Relaxed structures from a DFT study of Ca on Al's site in AlN (P63mc)

They can include metastable forms and reference structures, such as a clean host or a free molecule. Learned potentials proposed many of the starting structures, and made any amorphous part.

A periodic cell (Al79CaN80, net moment 1 μB), relaxed in HSE06:
160
Lattice="-12.4285 0 0 6.2142 -5.3817 9.9579 -1.5536 13.4542 0" pbc="T T T"
Al -12.426 1.793 0.004
Al -9.322 1.797 0.015
Al -3.099 1.796 0.041
Al -7.773 4.489 0.012
Al -4.648 4.48 0.011
Al -1.544 4.483 0
Al -12.422 7.179 0.011
Al -9.321 7.171 -0.001
Al -10.873 9.864 0.01
Al -1.547 9.864 0.011
Al -9.307 12.549 0.009
Al -6.212 12.549 0.041
Al -6.217 1.798 0.074
N -10.868 -0.89 1.89
N -7.759 -0.894 1.903
N -4.661 -0.928 1.941
N -1.56 -0.891 1.896
N -9.319 1.794 1.907
N -3.082 1.809 1.939
N 0.009 1.793 1.905
N -10.87 4.477 1.895
N -7.767 4.488 1.906
N -4.66 4.481 1.908
N -1.546 4.482 1.898
N -9.315 7.168 1.891
N -6.212 7.17 1.899
N -3.11 7.164 1.89
N 0.006 7.179 1.916
N -10.876 9.865 1.915
N -7.767 9.861 1.895
N -4.664 9.862 1.893
N -1.548 9.864 1.926
N -6.24 1.812 1.954
Al -10.871 0.9 2.494
Al -7.773 0.896 2.514
Al -4.658 0.895 2.455
Al -1.546 0.902 2.498
Al -9.318 3.587 2.497
Al -6.217 3.598 2.515
Al -3.1 3.594 2.503
Al 0.005 3.587 2.493
Al -10.862 6.269 2.481
Al -7.766 6.279 2.495
Al -4.662 6.274 2.492
Al -1.556 6.271 2.478
Al -9.313 8.959 2.479
Al -6.217 8.965 2.484
Al -3.122 8.955 2.458
Al 0.01 8.965 2.518
Al -7.77 11.649 2.504
Al -10.87 11.669 2.481
Al -4.657 11.652 2.495
Al -1.553 11.682 2.458
N -9.318 -1.77 4.366
N -6.22 -1.802 4.401
N -3.101 -1.798 4.396
N -0.003 -1.759 4.353
N -7.767 0.899 4.404
N -4.661 0.895 4.378
N -1.55 0.905 4.395
N 1.558 0.902 4.395
N -9.312 3.583 4.393
N -6.212 3.597 4.407
N -3.111 3.591 4.397
N 0.004 3.589 4.394
N -7.763 6.276 4.395
N -4.662 6.278 4.393
N -1.571 6.263 4.365
N 1.577 6.262 4.365
N -9.303 8.954 4.363
N -6.217 8.963 4.382
N -3.135 8.954 4.352
N -0.005 8.972 4.466
Al -1.606 9.898 4.833
Al -7.763 -0.891 4.99
Al -4.663 -0.894 4.969
Al -1.56 -0.882 4.967
Al 1.561 -0.894 4.968
Al -9.315 1.794 4.989
Al -6.207 1.795 4.975
Al -3.115 1.794 4.969
Al 0.004 1.796 4.982
Al -7.766 4.485 4.99
Al -4.659 4.486 4.987
Al -1.556 4.476 4.985
Al 1.564 4.477 4.987
Al 0.005 7.105 4.965
Al -9.32 7.173 4.98
Al -6.214 7.173 4.981
Al -3.104 7.168 4.967
Al -7.766 9.859 4.983
Al -4.674 9.862 4.963
Al 1.613 9.897 4.966
N -0.365 -3.376 6.735
N 3.332 -3.456 6.799
N 0.001 6.909 6.796
N -6.169 -3.589 6.878
N -3.137 -3.581 6.868
N -4.66 -0.893 6.874
N -1.583 -0.86 6.87
N 1.56 -0.908 6.879
N -7.732 -0.85 6.885
N -6.202 1.809 6.88
N -3.122 1.789 6.875
N 0.006 1.782 6.882
N 3.121 1.784 6.889
N -1.577 4.425 6.882
N 1.585 4.432 6.884
N -7.762 4.483 6.89
N -4.659 4.486 6.886
N -9.318 7.173 6.884
N -6.206 7.169 6.887
N -3.094 7.173 6.88
Ca -0.077 9.01 7.374
Al -6.208 -1.795 7.461
Al -3.12 -1.784 7.466
Al 3.166 -1.763 7.469
Al -0.033 -1.665 7.502
Al -7.745 0.916 7.476
Al -4.666 0.895 7.468
Al -1.566 0.928 7.467
Al 1.566 0.9 7.469
Al -6.209 3.593 7.474
Al -3.123 3.569 7.474
Al 0.007 3.578 7.464
Al 3.125 3.571 7.481
Al -1.548 6.208 7.466
Al 1.562 6.227 7.463
Al -7.769 6.276 7.475
Al -4.658 6.267 7.474
Al -3.224 8.932 7.503
Al -6.222 8.959 7.477
Al 3.146 8.985 7.466
N -4.652 -4.485 9.372
N -1.549 -4.484 9.376
N 4.667 -4.482 9.373
N -6.208 -1.798 9.365
N -3.102 -1.796 9.366
N 0 -1.795 9.375
N 3.115 -1.79 9.374
N -4.661 0.894 9.371
N -1.552 0.895 9.365
N 1.555 0.889 9.367
N 4.672 0.901 9.378
N -6.21 3.59 9.378
N -3.112 3.582 9.376
N 0.002 3.581 9.366
N 3.116 3.583 9.384
N -7.764 6.277 9.379
N -4.652 6.278 9.374
N -1.55 6.269 9.371
N 1.554 6.273 9.371
N 1.547 -4.481 9.608
Al -4.66 -0.901 9.956
Al 0.003 1.79 9.957
Al 3.11 1.785 9.954
Al -1.551 4.477 9.956
Al 1.553 4.483 9.953
Al -6.208 7.177 9.955
Al 3.1 7.179 9.951

A periodic cell (Al79CaN80, charge +1, net moment 2 μB), relaxed in HSE06:
160
Lattice="-12.4285 0 0 6.2142 -5.3817 9.9579 -1.5536 13.4542 0" pbc="T T T"
Al -12.422 1.797 0.015
Al -9.322 1.798 0.013
Al -10.873 4.481 0
Al -7.775 4.489 0.015
Al -4.658 4.485 0.023
Al -1.539 4.485 0.013
Al -12.423 7.176 0.01
Al -6.212 7.171 0
Al -10.873 9.864 0.01
Al -1.549 9.862 0.01
Al -9.307 12.552 0.004
Al -6.211 12.555 0.026
Al -3.116 12.55 0.004
Al -6.213 1.797 0.059
Al -3.102 1.796 0.058
N -10.872 -0.886 1.888
N -7.756 -0.89 1.898
N -4.658 -0.916 1.928
N -1.559 -0.89 1.898
N -9.32 1.794 1.905
N -6.231 1.809 1.941
N -3.085 1.808 1.94
N 0.005 1.794 1.907
N -10.872 4.475 1.896
N -7.766 4.484 1.907
N -4.658 4.48 1.912
N -1.548 4.48 1.902
N -9.314 7.164 1.891
N -6.211 7.169 1.899
N -3.109 7.163 1.891
N 0.004 7.177 1.919
N -10.875 9.865 1.929
N -7.76 9.863 1.893
N -4.662 9.864 1.893
N -1.548 9.864 1.929
Al -10.871 0.904 2.493
Al -7.769 0.901 2.504
Al -4.658 0.896 2.47
Al -1.546 0.902 2.504
Al -9.318 3.587 2.496
Al -6.216 3.595 2.513
Al -3.101 3.594 2.512
Al 0.004 3.588 2.498
Al -10.862 6.266 2.479
Al -7.763 6.275 2.493
Al -4.661 6.274 2.495
Al -1.559 6.27 2.482
Al -9.3 8.954 2.457
Al -6.211 8.963 2.48
Al -3.123 8.954 2.458
Al 0.003 8.961 2.502
Al -10.869 11.683 2.459
Al -7.763 11.654 2.491
Al -4.659 11.655 2.491
Al -1.554 11.683 2.458
N -9.314 -1.76 4.355
N -6.215 -1.799 4.392
N -3.101 -1.798 4.393
N -0.001 -1.76 4.355
N -7.764 0.903 4.398
N -4.66 0.896 4.384
N -1.551 0.905 4.398
N 1.558 0.902 4.395
N -9.313 3.582 4.392
N -6.211 3.595 4.405
N -3.111 3.591 4.402
N 0.003 3.59 4.396
N -7.762 6.274 4.395
N -4.661 6.277 4.396
N -1.57 6.265 4.37
N 1.576 6.262 4.368
N -9.293 8.952 4.354
N -6.212 8.961 4.381
N -3.13 8.953 4.354
N 0.003 8.976 4.48
Al -10.813 9.899 4.832
Al -1.61 9.9 4.832
Al -7.753 -0.882 4.966
Al -4.659 -0.893 4.968
Al -1.562 -0.881 4.965
Al 1.557 -0.888 4.959
Al -9.314 1.795 4.984
Al -6.205 1.798 4.975
Al -3.114 1.796 4.975
Al 0.002 1.797 4.982
Al -7.765 4.481 4.987
Al -4.659 4.485 4.989
Al -1.557 4.475 4.989
Al 1.564 4.473 4.985
Al 0.004 7.096 4.964
Al -9.316 7.164 4.97
Al -6.212 7.17 4.979
Al -3.106 7.166 4.971
Al -7.753 9.863 4.959
Al -4.67 9.864 4.96
N -0.337 -3.387 6.744
N 3.45 -3.389 6.744
N 0.004 6.941 6.806
N -6.183 -3.582 6.864
N -3.134 -3.581 6.865
N -7.732 -0.865 6.87
N -4.659 -0.894 6.874
N -1.581 -0.865 6.868
N 1.557 -0.915 6.875
N -6.203 1.803 6.881
N -3.12 1.79 6.88
N 0.003 1.781 6.881
N 3.119 1.778 6.887
N -1.573 4.435 6.886
N 1.581 4.433 6.882
N -7.763 4.477 6.889
N -4.661 4.485 6.89
N -9.324 7.17 6.88
N -6.212 7.171 6.887
N -3.098 7.172 6.881
Ca 0.003 9.041 7.326
Al -6.197 -1.788 7.468
Al -3.118 -1.785 7.468
Al -0.04 -1.667 7.509
Al 3.153 -1.668 7.508
Al -7.744 0.923 7.476
Al -4.663 0.896 7.47
Al -1.567 0.926 7.47
Al 1.557 0.91 7.47
Al -6.208 3.59 7.477
Al -3.121 3.573 7.478
Al 0.004 3.578 7.465
Al 3.123 3.569 7.48
Al -1.551 6.22 7.47
Al 1.557 6.218 7.469
Al -7.764 6.261 7.475
Al -4.659 6.266 7.476
Al -9.207 8.927 7.504
Al -3.216 8.929 7.504
Al -6.212 8.958 7.473
N -4.658 -4.482 9.366
N -1.549 -4.482 9.374
N 4.662 -4.484 9.374
N -6.212 -1.799 9.364
N -3.103 -1.796 9.365
N 0.001 -1.792 9.376
N 3.112 -1.793 9.375
N -4.662 0.892 9.373
N -1.552 0.893 9.366
N 1.556 0.886 9.365
N 4.669 0.894 9.374
N -6.211 3.588 9.383
N -3.111 3.584 9.382
N 0.003 3.579 9.366
N 3.116 3.581 9.382
N -7.768 6.276 9.377
N -4.655 6.278 9.378
N -1.549 6.273 9.37
N 1.555 6.272 9.37
N 1.556 -4.472 9.552
Al -3.106 1.787 9.955
Al 3.109 1.784 9.956
Al -1.547 4.48 9.952
Al 1.553 4.479 9.954
Al -6.212 7.178 9.951

A periodic cell (Al79CaN80, net moment 1 μB), relaxed in HSE06:
160
Lattice="-12.4285 0 0 6.2142 -5.3817 9.9579 -1.5536 13.4542 0" pbc="T T T"
Al -12.427 1.799 0.012
Al -6.221 1.8 0.038
Al -4.673 4.483 0.007
Al -1.547 4.488 0.006
Al -12.428 7.181 0.006
Al -10.881 9.869 0.006
Al -1.554 9.865 0.006
Al -6.216 12.552 0.037
Al -3.12 12.551 0.004
Al -3.103 1.8 0.07
N -10.88 -0.887 1.886
N -7.76 -0.888 1.892
N -4.659 -0.925 1.938
N -1.56 -0.891 1.899
N -9.328 1.796 1.898
N -6.238 1.814 1.937
N -3.08 1.814 1.95
N 0 1.797 1.905
N -10.879 4.479 1.89
N -7.773 4.49 1.899
N -4.661 4.485 1.904
N -1.552 4.485 1.896
N -9.32 7.168 1.885
N -6.214 7.173 1.896
N -3.112 7.17 1.887
N -0.001 7.182 1.911
N -10.88 9.868 1.922
N -7.763 9.865 1.889
N -4.659 9.864 1.892
N -1.551 9.866 1.91
Al -10.876 0.903 2.489
Al -7.774 0.905 2.493
Al -4.664 0.898 2.451
Al -1.547 0.899 2.51
Al -9.323 3.588 2.486
Al -6.22 3.598 2.501
Al -3.105 3.6 2.511
Al -0.002 3.591 2.494
Al -10.87 6.271 2.474
Al -7.768 6.279 2.485
Al -4.663 6.279 2.49
Al -1.563 6.276 2.48
Al -9.306 8.958 2.453
Al -6.211 8.968 2.48
Al -3.115 8.962 2.475
Al -0.007 8.968 2.514
Al -10.874 11.686 2.454
Al -7.77 11.655 2.49
Al -4.658 11.652 2.501
Al -1.557 11.672 2.476
N -9.317 -1.756 4.349
N -9.293 8.956 4.347
N -6.22 -1.797 4.391
N -3.101 -1.797 4.398
N -0.002 -1.767 4.361
N -7.769 0.906 4.391
N -4.663 0.899 4.375
N -1.553 0.904 4.4
N 1.552 0.904 4.39
N -9.318 3.584 4.384
N -6.214 3.6 4.398
N -3.115 3.596 4.4
N -0.003 3.592 4.392
N -7.767 6.278 4.389
N -4.665 6.281 4.39
N -1.575 6.267 4.363
N 1.573 6.264 4.36
N -6.211 8.966 4.378
N -3.125 8.958 4.36
N 0.007 8.975 4.461
Al -10.821 9.901 4.829
Al -7.76 -0.88 4.963
Al -4.659 -0.891 4.965
Al -1.556 -0.887 4.986
Al 1.548 -0.891 4.964
Al -9.321 1.796 4.979
Al -6.208 1.801 4.965
Al -3.117 1.797 4.972
Al -0.003 1.798 4.982
Al -7.77 4.484 4.978
Al -4.663 4.492 4.986
Al -1.561 4.483 4.989
Al 1.558 4.477 4.979
Al -0.002 7.109 4.962
Al -9.323 7.169 4.963
Al -6.215 7.176 4.976
Al -3.108 7.177 4.976
Al -7.754 9.865 4.958
Al -4.662 9.863 4.979
Al -1.612 9.901 4.962
N 3.474 -3.375 6.731
N -0.223 -3.452 6.794
N 0.002 6.912 6.793
N -6.184 -3.58 6.862
N -3.152 -3.584 6.875
N -7.735 -0.858 6.867
N -4.664 -0.889 6.87
N 1.55 -0.905 6.874
N -1.586 -0.846 6.879
N -6.208 1.809 6.873
N -3.127 1.799 6.877
N -0.003 1.79 6.879
N 3.112 1.778 6.881
N -1.582 4.437 6.885
N 1.581 4.428 6.876
N -7.77 4.479 6.88
N -4.668 4.493 6.885
N -9.332 7.173 6.875
N -6.223 7.172 6.882
N -3.108 7.178 6.881
Ca 0.078 9.014 7.371
Al -6.2 -1.786 7.462
Al -3.113 -1.788 7.457
Al -0.058 -1.759 7.465
Al 3.142 -1.663 7.497
Al -7.749 0.926 7.469
Al -4.666 0.899 7.463
Al -1.571 0.922 7.466
Al 1.545 0.902 7.465
Al -6.212 3.595 7.469
Al -3.128 3.579 7.473
Al -0.003 3.583 7.462
Al 3.119 3.566 7.474
Al -1.56 6.233 7.461
Al 1.55 6.211 7.462
Al -7.77 6.264 7.468
Al -4.659 6.282 7.471
Al -9.203 8.932 7.499
Al -6.206 8.962 7.472
Al -3.145 8.99 7.461
N -4.669 -4.482 9.368
N -1.559 -4.478 9.369
N 4.657 -4.482 9.372
N -6.218 -1.796 9.361
N -3.111 -1.792 9.362
N -0.007 -1.787 9.371
N 3.107 -1.793 9.37
N -4.669 0.897 9.368
N -1.558 0.904 9.366
N 1.551 0.892 9.363
N 4.664 0.898 9.369
N -6.216 3.591 9.372
N -3.118 3.589 9.378
N 0 3.585 9.364
N 3.112 3.582 9.373
N -7.775 6.278 9.369
N -4.663 6.281 9.375
N -1.553 6.277 9.368
N 1.552 6.272 9.367
N 1.561 -4.478 9.604
Al -3.111 1.792 9.95
Al -1.553 4.486 9.947
Al -3.099 7.184 9.947
Al -3.109 -3.585 9.956
Al -4.662 -0.898 9.951
Al -1.56 -0.892 9.956
Al -0.003 1.793 9.953
Al 3.103 1.789 9.953
Al 1.552 4.481 9.954
Al -6.22 7.179 9.95

A periodic cell (Al79CaN80, charge -1), relaxed in HSE06:
160
Lattice="-12.4285 0 0 6.2142 -5.3817 9.9579 -1.5536 13.4542 0" pbc="T T T"
Al -12.431 1.794 0
Al -12.428 7.184 0.005
Al -10.88 9.87 0.005
Al -1.552 9.867 0.005
Al -6.227 1.804 0.055
Al -3.098 1.803 0.055
Al -6.216 12.543 0.056
N -10.877 -0.891 1.887
N -7.763 -0.893 1.895
N -1.562 -0.893 1.895
N -9.327 1.795 1.9
N -3.076 1.816 1.95
N 0.003 1.796 1.902
N -10.877 4.48 1.888
N -7.774 4.493 1.898
N -4.663 4.486 1.901
N -1.55 4.487 1.891
N -9.322 7.172 1.884
N -6.216 7.175 1.895
N -3.113 7.171 1.885
N 0.001 7.183 1.907
N -10.881 9.867 1.907
N -7.77 9.862 1.89
N -4.662 9.862 1.892
N -1.551 9.866 1.907
N -4.663 -0.938 1.952
N -6.25 1.818 1.951
Al -4.663 0.897 2.433
Al -10.876 0.899 2.489
Al -7.779 0.898 2.504
Al -1.546 0.899 2.505
Al -9.323 3.588 2.486
Al -6.222 3.602 2.504
Al -3.104 3.6 2.502
Al -0.002 3.59 2.488
Al -10.869 6.273 2.474
Al -7.771 6.283 2.487
Al -4.663 6.28 2.487
Al -1.561 6.277 2.474
Al -9.319 8.963 2.474
Al -6.216 8.97 2.485
Al -3.114 8.962 2.475
Al -0.001 8.973 2.526
Al -7.777 11.649 2.505
Al -4.655 11.649 2.506
Al -10.876 11.672 2.475
Al -1.556 11.672 2.475
N -9.322 -1.765 4.357
N -6.225 -1.8 4.401
N -3.101 -1.798 4.402
N -0.003 -1.764 4.357
N -7.772 0.9 4.397
N -4.665 0.897 4.368
N -1.552 0.902 4.398
N 1.553 0.904 4.39
N -9.317 3.584 4.384
N -6.216 3.601 4.399
N -3.115 3.595 4.396
N -0.002 3.591 4.389
N -7.768 6.279 4.388
N -4.666 6.282 4.388
N -1.578 6.264 4.356
N 1.575 6.261 4.355
N -9.303 8.956 4.356
N -6.216 8.968 4.38
N -3.129 8.958 4.356
N -0.002 8.97 4.446
Al -7.771 -0.892 4.988
Al -4.664 -0.893 4.965
Al -1.554 -0.89 4.988
Al 1.552 -0.897 4.973
Al -9.321 1.793 4.983
Al -6.211 1.797 4.964
Al -3.118 1.794 4.964
Al -0.001 1.796 4.982
Al -7.772 4.488 4.981
Al -4.663 4.493 4.983
Al -1.56 4.483 4.985
Al 1.558 4.48 4.98
Al -0.001 7.115 4.957
Al -9.327 7.177 4.972
Al -6.217 7.179 4.978
Al -3.106 7.178 4.972
Al -7.768 9.86 4.984
Al -4.665 9.861 4.984
Al -1.605 9.898 4.96
Al 1.601 9.898 4.96
N -0.254 -3.435 6.78
N 3.359 -3.436 6.78
N -0.001 6.87 6.776
N -6.168 -3.59 6.878
N -3.157 -3.587 6.879
N -4.665 -0.89 6.871
N 1.552 -0.899 6.877
N -7.734 -0.843 6.883
N -1.588 -0.841 6.882
N -6.207 1.814 6.872
N -3.129 1.796 6.872
N 0 1.79 6.879
N 3.114 1.784 6.883
N -1.586 4.425 6.88
N 1.585 4.424 6.876
N -7.769 4.485 6.881
N -4.666 4.494 6.882
N -9.327 7.176 6.878
N -6.217 7.17 6.881
N -3.104 7.178 6.879
Ca -0.002 8.965 7.426
Al -6.211 -1.795 7.454
Al -3.114 -1.79 7.454
Al -0.049 -1.756 7.458
Al 3.153 -1.758 7.457
Al -7.75 0.919 7.469
Al -4.669 0.896 7.46
Al -1.57 0.924 7.464
Al 1.553 0.892 7.464
Al -6.213 3.598 7.465
Al -3.131 3.573 7.469
Al 0 3.583 7.46
Al 3.122 3.567 7.474
Al -1.56 6.217 7.456
Al 1.557 6.216 7.455
Al -7.775 6.279 7.467
Al -4.658 6.284 7.468
Al -6.216 8.963 7.475
Al -3.154 8.997 7.457
Al 3.15 8.995 7.458
N -4.663 -4.486 9.374
N -1.557 -4.479 9.37
N 4.66 -4.48 9.37
N -6.215 -1.796 9.361
N -3.11 -1.792 9.363
N -0.007 -1.788 9.371
N 3.109 -1.789 9.37
N -4.667 0.898 9.366
N -1.558 0.906 9.366
N 1.551 0.896 9.365
N 4.666 0.906 9.372
N -6.215 3.593 9.367
N -3.118 3.588 9.371
N -0.001 3.587 9.363
N 3.112 3.585 9.374
N -7.772 6.279 9.37
N -4.66 6.281 9.37
N -1.554 6.274 9.367
N 1.55 6.273 9.366
N 1.551 -4.485 9.668
Al -4.664 -0.9 9.947
Al -3.109 -3.586 9.957
Al -1.558 -0.891 9.953
Al 1.551 -0.902 9.953
Al 4.662 -0.896 9.95
Al -3.112 1.794 9.951
Al -0.002 1.794 9.952
Al 3.105 1.79 9.951
Al -1.557 4.483 9.951
Al 1.552 4.484 9.953
Al -6.216 7.178 9.952
Al -3.099 7.182 9.95
Al 3.096 7.181 9.95
